Relaxed crystal structures

SrPt2Sb2 (P4/nmm), relaxed in r2SCAN:
{"group": "P4/nmm", "origin": 2, "cell": {"a": 4.711, "c": 10.546}, "sites": [["Sr", "2c", 0.25, 0.25, 0.2403], ["Pt", "2a", 0.75, 0.25, 0], ["Pt", "2c", 0.25, 0.25, 0.6239], ["Sb", "2b", 0.75, 0.25, 0.5], ["Sb", "2c", 0.25, 0.25, 0.8743]]}

SrPt2Al2 (I4/mmm), relaxed in r2SCAN:
{"group": "I4/mmm", "cell": {"a": 4.403, "c": 10.449}, "sites": [["Sr", "2a", 0, 0, 0], ["Pt", "4d", 0, 0.5, 0.25], ["Al", "4e", 0, 0, 0.3626]]}

BaPt2In2 (I4/mmm), relaxed in r2SCAN:
{"group": "I4/mmm", "cell": {"a": 4.56, "c": 11.677}, "sites": [["Ba", "2a", 0, 0, 0], ["In", "4d", 0, 0.5, 0.25], ["Pt", "4e", 0, 0, 0.3841]]}

SrPt2Al2 (I4/mmm), relaxed in PBEsol:
{"group": "I4/mmm", "cell": {"a": 4.169, "c": 11.196}, "sites": [["Sr", "2a", 0, 0, 0], ["Al", "4d", 0, 0.5, 0.25], ["Pt", "4e", 0, 0, 0.3764]]}

SrPt2Ge2 (P4/nmm), relaxed in r2SCAN:
{"group": "P4/nmm", "origin": 2, "cell": {"a": 4.432, "c": 10.026}, "sites": [["Sr", "2c", 0.25, 0.25, 0.2535], ["Pt", "2a", 0.75, 0.25, 0], ["Pt", "2c", 0.25, 0.25, 0.6226], ["Ge", "2b", 0.75, 0.25, 0.5], ["Ge", "2c", 0.25, 0.25, 0.8751]]}

CaPt2Si2 (I4/mmm), relaxed in PBEsol:
{"group": "I4/mmm", "cell": {"a": 4.172, "c": 9.854}, "sites": [["Ca", "2a", 0, 0, 0], ["Pt", "4d", 0, 0.5, 0.25], ["Si", "4e", 0, 0, 0.3783]]}

BaPt2Ga2 (I4/mmm), relaxed in r2SCAN:
{"group": "I4/mmm", "cell": {"a": 4.406, "c": 11.041}, "sites": [["Ba", "2a", 0, 0, 0], ["Ga", "4d", 0, 0.5, 0.25], ["Pt", "4e", 0, 0, 0.3671]]}

BaPt2Al2 (P4/nmm), relaxed in r2SCAN:
{"group": "P4/nmm", "origin": 2, "cell": {"a": 4.49, "c": 10.433}, "sites": [["Ba", "2c", 0.25, 0.25, 0.2446], ["Pt", "2a", 0.75, 0.25, 0], ["Pt", "2c", 0.25, 0.25, 0.6246], ["Al", "2b", 0.75, 0.25, 0.5], ["Al", "2c", 0.25, 0.25, 0.8866]]}
